Relaxed surfaces of Hf2NbTi3N6 (C2/m)

Miller indices refer to the conventional cell with roughly a = 5.4 Å, b = 9.3 Å, c = 5.4 Å, beta = 109.5°. A slab's termination, or an adsorbate's site, needn't be the most stable one. Unless it was free, the lattice is the bulk crystal's, which may come from another functional.

A (131) slab (10 Hf, 30 N, 5 Nb and 15 Ti atoms), relaxed in r2SCAN:
60
Lattice="6.9134 0 0 -2.712 8.2767 0 0 0 23.88" pbc="T T F"
N 3.2 7.9 7.406
N 3.109 1.036 7.543
N 0.428 2.369 7.514
N 4.466 3.8 7.498
N 1.808 5.133 7.525
N -1.023 6.597 7.479
Hf 5.215 1.735 7.616
Hf 1.091 7.212 7.609
Ti 1.035 0.268 7.723
Ti 2.442 3.114 7.723
Nb -0.368 4.519 7.739
Ti 3.918 5.845 7.727
N 1.141 0.31 9.731
N 5.165 1.761 9.739
N 2.485 3.067 9.72
Ti 4.56 3.774 9.742
Ti -1.012 6.494 9.685
N 1.042 7.233 9.731
Nb 3.188 7.934 9.71
Ti 3.204 1.006 9.775
Hf 0.359 2.387 9.756
Hf 1.778 5.173 9.776
N 3.894 5.796 9.756
N -0.321 4.482 9.86
Hf 1.068 0.315 11.931
N 3.184 0.951 11.9
Ti 5.17 1.684 11.872
Nb 2.469 3.074 11.94
N 4.613 3.756 11.91
Hf 3.87 5.834 11.949
N -0.93 6.506 11.902
Ti 1.113 7.213 11.94
N 0.325 2.393 11.97
Ti -0.231 4.464 12.008
N 1.754 5.198 11.98
N 3.157 7.919 11.978
N 5.259 1.667 14.02
N 1.045 0.352 14.124
Hf 3.161 0.976 14.104
Ti 0.378 2.375 14.138
Hf 4.58 3.762 14.124
N -0.227 4.388 14.141
Ti 1.735 5.143 14.105
N 3.797 5.839 14.149
N 1.185 7.193 14.149
N 2.454 3.082 14.16
Nb -0.961 6.492 14.17
Ti 3.239 7.931 14.195
Nb 5.307 1.63 16.141
Ti 1.02 0.304 16.153
Ti 2.497 3.035 16.157
Ti 3.904 5.881 16.157
Hf -0.276 4.414 16.264
N 1.83 5.113 16.337
Hf 1.136 7.214 16.271
N 3.131 1.016 16.355
N 0.473 2.349 16.382
N 4.511 3.78 16.366
N 3.25 7.829 16.401
N -0.973 6.525 16.474

A (10-1) slab (10 Hf, 30 N, 5 Nb and 15 Ti atoms), relaxed in r2SCAN:
60
Lattice="6.1881 0 0 0 9.3 0 0 0 23.8392" pbc="T T F"
N 4.618 0 7.424
N 1.583 0 7.533
N 1.606 3.078 7.497
N 4.607 3.085 7.516
N 1.606 6.222 7.497
N 4.607 6.215 7.516
Hf 0.02 1.566 7.614
Hf 0.02 7.734 7.614
Ti 3.104 1.539 7.721
Nb 0.059 4.65 7.741
Ti 3.013 4.65 7.706
Ti 3.104 7.761 7.721
Ti 1.635 0 9.716
Nb 4.571 0 9.72
N 0.046 1.546 9.715
N 3.014 1.613 9.727
Hf 4.633 3.098 9.747
Ti 1.523 3.177 9.73
N 3.061 4.65 9.706
Ti 1.523 6.123 9.73
Hf 4.633 6.202 9.747
N 3.014 7.687 9.727
N 0.046 7.754 9.715
N 0.004 4.65 9.853
N 1.467 0 11.863
Hf 3.071 1.535 11.92
Ti 6.165 1.488 11.92
N 1.469 3.066 11.883
Nb 3.071 4.65 11.92
Ti 6.165 4.65 11.92
N 1.469 6.234 11.883
Hf 3.071 7.765 11.92
Ti 6.165 7.812 11.92
N 4.675 0 11.976
N 4.672 3.066 11.956
N 4.672 6.234 11.956
N 6.138 4.65 13.986
Nb 1.571 0 14.119
Ti 4.507 0 14.123
N 6.096 1.546 14.124
N 3.127 1.613 14.112
Hf 1.509 3.098 14.092
Ti 4.619 3.177 14.109
N 3.081 4.65 14.133
Ti 4.619 6.123 14.109
Hf 1.509 6.202 14.092
N 3.127 7.687 14.112
N 6.096 7.754 14.124
Ti 3.037 1.539 16.118
Ti 3.129 4.65 16.133
Nb 6.082 4.65 16.098
Ti 3.037 7.761 16.118
Hf 6.122 1.566 16.225
Hf 6.122 7.734 16.225
N 4.558 0 16.307
N 1.535 3.085 16.323
N 4.536 3.078 16.342
N 1.535 6.215 16.323
N 4.536 6.222 16.342
N 1.523 0 16.416
